Relaxed crystal structures

Ta2N3 (Cmcm), relaxed in r2SCAN:
{"group": "Cmcm", "cell": {"a": 2.954, "b": 9.854, "c": 7.186}, "sites": [["Ta", "4a", 0, 0, 0], ["Ta", "4c", 0, 0.7527, 0.25], ["N", "4c", 0, 0.1023, 0.25], ["N", "8f", 0, 0.3553, 0.0735]]}

HfMoN3 (Cmcm), relaxed in r2SCAN:
{"group": "Cmcm", "cell": {"a": 2.972, "b": 9.708, "c": 7.278}, "sites": [["Mo", "4a", 0, 0, 0], ["Hf", "4c", 0, 0.7471, 0.25], ["N", "4c", 0, 0.0836, 0.25], ["N", "8f", 0, 0.3597, 0.0714]]}

NbMoN3 (Cmcm), relaxed in r2SCAN:
{"group": "Cmcm", "cell": {"a": 2.932, "b": 9.672, "c": 7.161}, "sites": [["Mo", "4a", 0, 0, 0], ["Nb", "4c", 0, 0.7563, 0.25], ["N", "4c", 0, 0.1001, 0.25], ["N", "8f", 0, 0.3563, 0.0706]]}

HfReN3 (Cmcm), relaxed in r2SCAN:
{"group": "Cmcm", "cell": {"a": 2.964, "b": 9.658, "c": 7.244}, "sites": [["Re", "4a", 0, 0, 0], ["Hf", "4c", 0, 0.7511, 0.25], ["N", "4c", 0, 0.0865, 0.25], ["N", "8f", 0, 0.3603, 0.0667]]}

ScReN3 (Cmcm), relaxed in r2SCAN:
{"group": "Cmcm", "cell": {"a": 2.917, "b": 9.641, "c": 7.271}, "sites": [["Re", "4a", 0, 0, 0], ["Sc", "4c", 0, 0.7457, 0.25], ["N", "4c", 0, 0.075, 0.25], ["N", "8f", 0, 0.3642, 0.0696]]}

ZrReN3 (Cmcm), relaxed in r2SCAN:
{"group": "Cmcm", "cell": {"a": 2.987, "b": 9.679, "c": 7.257}, "sites": [["Re", "4a", 0, 0, 0], ["Zr", "4c", 0, 0.7507, 0.25], ["N", "4c", 0, 0.0844, 0.25], ["N", "8f", 0, 0.3616, 0.065]]}

NbVN3 (Cmcm), relaxed in r2SCAN:
{"group": "Cmcm", "cell": {"a": 2.882, "b": 9.38, "c": 6.992}, "sites": [["V", "4a", 0, 0, 0], ["Nb", "4c", 0, 0.748, 0.25], ["N", "4c", 0, 0.0909, 0.25], ["N", "8f", 0, 0.3595, 0.0678]]}

Mo2N3 (Cmcm), relaxed in PBEsol:
{"group": "Cmcm", "cell": {"a": 2.831, "b": 14.323, "c": 5.249}, "sites": [["Mo", "4c", 0, 0.4471, 0.25], ["Mo", "4c", 0, 0.7708, 0.25], ["N", "4a", 0, 0, 0], ["N", "8f", 0, 0.3312, 0.021]]}

Re2N3 (Cmcm), relaxed in r2SCAN:
{"group": "Cmcm", "cell": {"a": 2.76, "b": 14.474, "c": 5.364}, "sites": [["Re", "4c", 0, 0.4432, 0.25], ["Re", "4c", 0, 0.7726, 0.25], ["N", "4a", 0, 0, 0], ["N", "8f", 0, 0.3291, 0.0217]]}

ZrTcN3 (Cmcm), relaxed in r2SCAN:
{"group": "Cmcm", "cell": {"a": 2.993, "b": 9.665, "c": 7.242}, "sites": [["Tc", "4a", 0, 0, 0], ["Zr", "4c", 0, 0.7472, 0.25], ["N", "4c", 0, 0.0829, 0.25], ["N", "8f", 0, 0.3605, 0.0679]]}

TiWN3 (Cmcm), relaxed in r2SCAN:
{"group": "Cmcm", "cell": {"a": 2.856, "b": 9.504, "c": 7.234}, "sites": [["W", "4a", 0, 0, 0], ["Ti", "4c", 0, 0.7537, 0.25], ["N", "4c", 0, 0.097, 0.25], ["N", "8f", 0, 0.3598, 0.0802]]}

Ni3GeN (Cmcm), relaxed in PBEsol:
{"group": "Cmcm", "cell": {"a": 2.802, "b": 9.897, "c": 7.499}, "sites": [["Ni", "4c", 0, 0.0167, 0.25], ["Ni", "8f", 0, 0.3626, 0.0286], ["Ge", "4c", 0, 0.746, 0.25], ["N", "4a", 0, 0, 0]]}

NbMoN3 (Cmcm), relaxed in r2SCAN:
{"group": "Cmcm", "cell": {"a": 2.92, "b": 14.545, "c": 5.344}, "sites": [["Nb", "4c", 0, 0.4502, 0.25], ["Mo", "4c", 0, 0.7696, 0.25], ["N", "4a", 0, 0, 0], ["N", "8f", 0, 0.3272, 0.0241]]}

TiReN3 (Cmcm), relaxed in r2SCAN:
{"group": "Cmcm", "cell": {"a": 2.908, "b": 12.217, "c": 5.59}, "sites": [["Ti", "4a", 0, 0, 0], ["Re", "4c", 0, 0.2914, 0.25], ["N", "4c", 0, 0.4832, 0.25], ["N", "8f", 0, 0.1676, 1.0007]]}

TiWN3 (Cmcm), relaxed in PBEsol:
{"group": "Cmcm", "cell": {"a": 2.973, "b": 12.13, "c": 5.522}, "sites": [["Ti", "4a", 0, 0, 0], ["W", "4c", 0, 0.2934, 0.25], ["N", "4c", 0, 0.4807, 0.25], ["N", "8f", 0, 0.1672, 0.002]]}

NbMoN3 (Cmcm), relaxed in PBEsol:
{"group": "Cmcm", "cell": {"a": 3.052, "b": 12.295, "c": 5.636}, "sites": [["Nb", "4a", 0, 0, 0], ["Mo", "4c", 0, 0.2913, 0.25], ["N", "4c", 0, 0.4815, 0.25], ["N", "8f", 0, 0.1687, -0.002]]}

VReN3 (Cmcm), relaxed in r2SCAN:
{"group": "Cmcm", "cell": {"a": 2.849, "b": 12.319, "c": 5.476}, "sites": [["V", "4a", 0, 0, 0], ["Re", "4c", 0, 0.2889, 0.25], ["N", "4c", 0, 0.4868, 0.25], ["N", "8f", 0, 0.1652, -0.0018]]}

TiTaN3 (Cmcm), relaxed in PBEsol:
{"group": "Cmcm", "cell": {"a": 3.06, "b": 12.185, "c": 5.521}, "sites": [["Ti", "4a", 0, 0, 0], ["Ta", "4c", 0, 0.2923, 0.25], ["N", "4c", 0, 0.4868, 0.25], ["N", "8f", 0, 0.1653, -0.0015]]}

VMoN3 (Cmcm), relaxed in r2SCAN:
{"group": "Cmcm", "cell": {"a": 2.93, "b": 12.3, "c": 5.411}, "sites": [["V", "4a", 0, 0, 0], ["Mo", "4c", 0, 0.2885, 0.25], ["N", "4c", 0, 0.488, 0.25], ["N", "8f", 0, 0.1642, -0.0019]]}
